Relaxed crystal structures

SrIn2Bi2 (P63/mmc), relaxed in r2SCAN:
{"group": "P6_3/mmc", "cell": {"a": 4.673, "c": 19.172}, "sites": [["Sr", "2a", 0, 0, 0], ["In", "4f", "1/3", "2/3", 0.1766], ["Bi", "4f", "1/3", "2/3", 0.6111]]}

Sc4In3Al (P4/mmm), relaxed in r2SCAN:
{"group": "P4/mmm", "cell": {"a": 3.157, "c": 17.278}, "sites": [["Sc", "2g", 0, 0, 0.128], ["Sc", "2g", 0, 0, 0.3845], ["In", "1c", 0.5, 0.5, 0], ["In", "2h", 0.5, 0.5, 0.2551], ["Al", "1d", 0.5, 0.5, 0.5]]}

Sc4In3Al (Im-3m), relaxed in r2SCAN:
{"group": "Im-3m", "cell": {"a": 7.018}, "sites": [["Sc", "8c", 0.25, 0.25, 0.25], ["In", "6b", 0, 0.5, 0.5], ["Al", "2a", 0, 0, 0]]}
